Relaxed structures: F-43m CdS(100) on Fd-3m CoAl2O4(100)

2 cells of CdS(100) on 1 of CoAl2O4(100), with [001] along [011]; the film is strained by −2.7% and −2.7% in the plane and +4.1% along its normal. The learned potential PET-MAD placed the film on the substrate, for up to three pairs of terminations. DFT then relaxed up to 6 Å on each side of the interface, with the rest of the substrate held and the rest of the film rigid, and the same atoms of each slab alone.

The interface (18 Al, 16 Cd, 9 Co, 36 O and 16 S atoms), relaxed in r2SCAN+rVV10:
95
Lattice="5.7049 0 0 0 5.7049 0 0 0 57.6" pbc="T T F"
O 1.255 5.503 7.113
O 4.094 4.053 7.633
Al 5.629 4.783 7.78
Co 2.711 5.496 8.272
O 5.605 1.723 9.288
Al 4.186 2.963 9.327
O 2.789 1.593 9.441
O 0.092 4.169 9.455
Al 1.334 2.791 9.678
O 2.704 4.104 9.691
Co 5.703 0.186 10.497
O 4.093 2.849 11.347
Al 2.878 1.41 11.486
O 1.567 2.779 11.486
Al 2.834 4.267 11.524
O 1.576 0.01 11.619
O 4.118 0 11.606
Co 5.631 2.852 12.529
O 2.852 1.263 13.406
O 2.852 4.442 13.406
Al 1.426 0 13.522
Al 4.279 0 13.522
O 0 1.263 13.638
O 0 4.442 13.638
Co 2.852 2.852 14.531
O 1.263 0 15.424
O 4.442 0 15.424
Al 0 1.426 15.539
Al 0 4.279 15.539
O 1.263 2.852 15.655
O 4.442 2.852 15.655
Co 2.852 0 16.548
O 0 1.59 17.441
O 0 4.115 17.441
Al 1.426 2.852 17.556
Al 4.279 2.852 17.556
O 2.852 1.59 17.672
O 2.852 4.115 17.672
Co 0 0 18.565
O 1.59 2.852 19.457
O 4.115 2.852 19.457
Al 2.852 1.426 19.573
Al 2.852 4.279 19.573
O 1.59 0 19.689
O 4.115 0 19.689
Co 0 2.794 20.569
O 2.85 1.265 21.489
O 2.85 4.436 21.474
Al 4.264 0.006 21.603
O 5.682 4.44 21.61
Al 1.429 5.702 21.58
O 5.694 1.236 21.739
Co 2.795 2.857 22.634
Al 0.005 4.203 23.414
O 1.269 5.615 23.497
O 4.47 5.626 23.533
O 1.168 2.858 23.623
Al 0.079 1.382 23.676
O 4.424 2.862 23.793
Co 2.816 5.476 24.723
Al 3.861 2.614 25.505
O 2.813 1.299 25.806
S 0.016 1.525 26.111
O 3.208 4.108 26.132
Cd 1.635 2.894 27.435
Cd 4.125 0.029 27.476
S 0.12 4.382 28.853
S 2.951 1.54 29.11
Cd 1.477 0.048 30.496
Cd 4.467 2.999 30.489
S 0.115 1.521 32.008
S 2.968 4.374 32.008
Cd 4.394 0.095 33.533
Cd 1.542 2.948 33.533
S 2.968 1.521 35.059
S 0.115 4.374 35.059
Cd 1.542 0.095 36.584
Cd 4.394 2.948 36.584
S 0.115 1.521 38.11
S 2.968 4.374 38.11
Cd 4.394 0.095 39.636
Cd 1.542 2.948 39.636
S 2.968 1.521 41.161
S 0.115 4.374 41.161
Cd 1.542 0.095 42.687
Cd 4.394 2.948 42.687
S 0.115 1.521 44.212
S 2.968 4.374 44.212
Cd 4.398 0.109 45.728
Cd 1.525 2.935 45.737
S 2.994 1.544 47.262
S 0.13 4.402 47.257
Cd 4.128 3.298 48.743
Cd 1.881 5.537 48.735
S 2.849 4.268 50.501

The strained slab of F-43m CdS(100) alone (16 Cd and 16 S atoms), relaxed in r2SCAN+rVV10:
32
Lattice="5.7049 0 0 0 5.7049 0 0 0 38.4" pbc="T T F"
S 5.675 1.65 6.812
Cd 4.739 0.347 8.57
Cd 1.28 2.585 8.565
S 0.148 4.347 10.045
S 2.986 1.491 10.052
Cd 1.546 0.082 11.581
Cd 4.38 2.962 11.57
S 0.114 1.522 13.095
S 2.967 4.374 13.095
Cd 4.393 0.096 14.621
Cd 1.541 2.948 14.621
S 2.967 1.522 16.146
S 0.114 4.374 16.146
Cd 1.541 0.096 17.672
Cd 4.393 2.948 17.672
S 0.114 1.522 19.198
S 2.967 4.374 19.198
Cd 4.393 0.096 20.723
Cd 1.541 2.948 20.723
S 2.967 1.522 22.249
S 0.114 4.374 22.249
Cd 1.541 0.096 23.774
Cd 4.393 2.948 23.774
S 0.114 1.522 25.3
S 2.967 4.374 25.3
Cd 4.397 0.11 26.816
Cd 1.524 2.935 26.825
S 2.993 1.544 28.35
S 0.129 4.402 28.345
Cd 4.127 3.298 29.831
Cd 1.88 5.537 29.822
S 2.848 4.268 31.588

The interface (18 Al, 16 Cd, 9 Co, 36 O and 16 S atoms), relaxed in r2SCAN+rVV10:
95
Lattice="5.7049 0 0 0 5.7049 0 0 0 57.6" pbc="T T F"
O 1.215 5.287 6.962
O 4.208 3.502 7.451
Al 5.591 4.462 7.54
Co 2.369 5.655 8.351
Al 4.192 2.875 9.174
O 5.655 1.711 9.261
O 0.076 4.184 9.315
O 2.759 1.579 9.382
O 2.737 4.114 9.539
Al 1.321 2.836 9.601
Co 5.692 0.146 10.382
O 4.084 2.843 11.243
Al 2.868 1.418 11.403
O 1.577 2.819 11.388
Al 2.855 4.276 11.403
O 1.582 0.011 11.511
O 4.117 0.002 11.502
Co 5.626 2.852 12.419
O 2.852 1.263 13.3
O 2.852 4.442 13.3
Al 1.426 0 13.416
Al 4.279 0 13.416
O 0 1.263 13.532
O 0 4.442 13.532
Co 2.852 2.852 14.424
O 1.263 0 15.317
O 4.442 0 15.317
Al 0 1.426 15.433
Al 0 4.279 15.433
O 1.263 2.852 15.549
O 4.442 2.852 15.549
Co 2.852 0 16.441
O 0 1.59 17.334
O 0 4.115 17.334
Al 1.426 2.852 17.45
Al 4.279 2.852 17.45
O 2.852 1.59 17.566
O 2.852 4.115 17.566
Co 0 0 18.458
O 1.59 2.852 19.351
O 4.115 2.852 19.351
Al 2.852 1.426 19.467
Al 2.852 4.279 19.467
O 1.59 0 19.582
O 4.115 0 19.582
Co 0.001 2.784 20.474
O 2.851 1.26 21.377
O 2.85 4.447 21.365
Al 1.432 0 21.485
Al 4.28 0.016 21.489
O 5.703 4.437 21.516
O 0.018 1.231 21.651
Co 2.727 2.857 22.484
Al 5.691 4.187 23.317
O 4.458 5.627 23.395
O 1.28 5.604 23.458
O 4.37 2.845 23.562
O 1.163 2.858 23.59
Al 0.071 1.373 23.664
Co 2.913 5.38 24.587
Al 3.977 2.566 25.307
O 5.369 1.546 25.459
O 3.803 4.176 25.854
S 2.527 1.192 26.287
Cd 0.481 1.905 27.439
Cd 3.403 5.024 27.787
S 1.774 3.563 29.021
S 4.825 0.785 29.219
Cd 3.258 2.235 30.604
Cd 0.519 4.986 30.666
S 1.889 0.757 32.151
S 4.742 3.61 32.151
Cd 0.463 2.183 33.676
Cd 3.315 5.036 33.676
S 4.742 0.757 35.202
S 1.889 3.61 35.202
Cd 3.315 2.183 36.727
Cd 0.463 5.036 36.727
S 1.889 0.757 38.253
S 4.742 3.61 38.253
Cd 0.463 2.183 39.778
Cd 3.315 5.036 39.778
S 4.742 0.757 41.304
S 1.889 3.61 41.304
Cd 3.315 2.183 42.829
Cd 0.463 5.036 42.829
S 1.889 0.757 44.355
S 4.742 3.61 44.355
Cd 0.467 2.169 45.871
Cd 3.299 5.049 45.88
S 4.768 0.734 47.405
S 1.904 3.582 47.4
Cd 3.655 2.446 48.877
Cd 0.197 4.685 48.886
S 4.623 3.716 50.644

The interface (18 Al, 16 Cd, 9 Co, 36 O and 16 S atoms), relaxed in r2SCAN+rVV10:
95
Lattice="5.7049 0 0 0 5.7049 0 0 0 56" pbc="T T F"
O 1.215 5.287 7.047
O 4.208 3.502 7.537
Al 5.591 4.462 7.626
Co 2.369 5.655 8.436
O 5.655 1.711 9.346
Al 4.192 2.875 9.259
O 0.076 4.184 9.4
O 2.759 1.579 9.468
O 2.737 4.114 9.624
Al 1.321 2.836 9.687
Co 5.692 0.146 10.467
O 4.084 2.843 11.329
Al 2.868 1.418 11.489
O 1.577 2.819 11.474
Al 2.855 4.276 11.489
O 1.582 0.011 11.597
O 4.117 0.002 11.588
Co 5.626 2.852 12.505
O 2.852 1.263 13.386
O 2.852 4.442 13.386
Al 1.426 0 13.501
Al 4.279 0 13.501
O 0 1.263 13.617
O 0 4.442 13.617
Co 2.852 2.852 14.51
O 1.263 0 15.403
O 4.442 0 15.403
Al 0 1.426 15.518
Al 0 4.279 15.518
O 1.263 2.852 15.634
O 4.442 2.852 15.634
Co 2.852 0 16.527
O 0 1.59 17.42
O 0 4.115 17.42
Al 1.426 2.852 17.535
Al 4.279 2.852 17.535
O 2.852 1.59 17.651
O 2.852 4.115 17.651
Co 0 0 18.544
O 1.59 2.852 19.437
O 4.115 2.852 19.437
Al 2.852 1.426 19.552
Al 2.852 4.279 19.552
O 1.59 0 19.668
O 4.115 0 19.668
Co 0.003 2.775 20.554
O 2.843 1.268 21.475
O 2.84 4.43 21.465
Al 1.42 0.006 21.56
Al 4.262 0.002 21.559
O 5.692 4.432 21.581
O 5.686 1.223 21.727
Co 2.814 2.843 22.68
Al 5.697 4.152 23.372
O 4.432 5.602 23.449
O 1.24 5.604 23.528
O 1.156 2.815 23.598
Al 5.698 1.387 23.725
O 4.429 2.865 23.838
Co 2.87 5.112 24.457
O 5.403 1.351 25.514
Al 4.21 2.661 25.795
O 3.027 3.986 25.815
Cd 1.089 0.047 26.521
S 2.964 1.357 27.412
S 5.55 3.846 27.414
Cd 4.186 5.405 28.845
Cd 1.406 2.61 28.94
S 5.634 1.145 30.389
S 2.795 4.051 30.437
Cd 4.211 2.598 31.928
Cd 1.359 5.45 31.928
S 2.785 1.171 33.454
S 5.638 4.024 33.454
Cd 1.359 2.598 34.979
Cd 4.211 5.45 34.979
S 5.638 1.171 36.505
S 2.785 4.024 36.505
Cd 4.211 2.598 38.03
Cd 1.359 5.45 38.03
S 2.785 1.171 39.556
S 5.638 4.024 39.556
Cd 1.359 2.598 41.081
Cd 4.211 5.45 41.081
S 5.638 1.171 42.607
S 2.785 4.024 42.607
Cd 4.211 2.598 44.132
Cd 1.359 5.45 44.132
S 2.796 1.179 45.643
S 5.631 4.013 45.642
Cd 1.358 2.594 47.182
Cd 4.208 5.443 47.181
S 0.15 0.948 48.728
S 2.578 4.226 48.734
Cd 4.217 2.586 48.979

The strained slab of F-43m CdS(100) alone (16 Cd and 16 S atoms), relaxed in r2SCAN+rVV10:
32
Lattice="5.7049 0 0 0 5.7049 0 0 0 35.84" pbc="T T F"
Cd 1.346 5.449 6.971
S 2.983 1.382 7.222
S 5.412 3.81 7.215
Cd 1.338 2.595 8.77
Cd 4.193 5.443 8.768
S 5.631 1.155 10.308
S 2.762 4.024 10.308
Cd 4.194 2.587 11.818
Cd 1.342 5.439 11.818
S 2.768 1.161 13.344
S 5.621 4.013 13.344
Cd 1.342 2.587 14.869
Cd 4.194 5.439 14.869
S 5.621 1.161 16.395
S 2.768 4.013 16.395
Cd 4.194 2.587 17.92
Cd 1.342 5.439 17.92
S 2.768 1.161 19.446
S 5.621 4.013 19.446
Cd 1.342 2.587 20.971
Cd 4.194 5.439 20.971
S 5.621 1.161 22.497
S 2.768 4.013 22.497
Cd 4.194 2.587 24.023
Cd 1.342 5.439 24.023
S 2.779 1.168 25.533
S 5.614 4.003 25.533
Cd 1.341 2.583 27.073
Cd 4.191 5.432 27.071
S 0.133 0.937 28.618
S 2.562 4.215 28.625
Cd 4.2 2.575 28.869
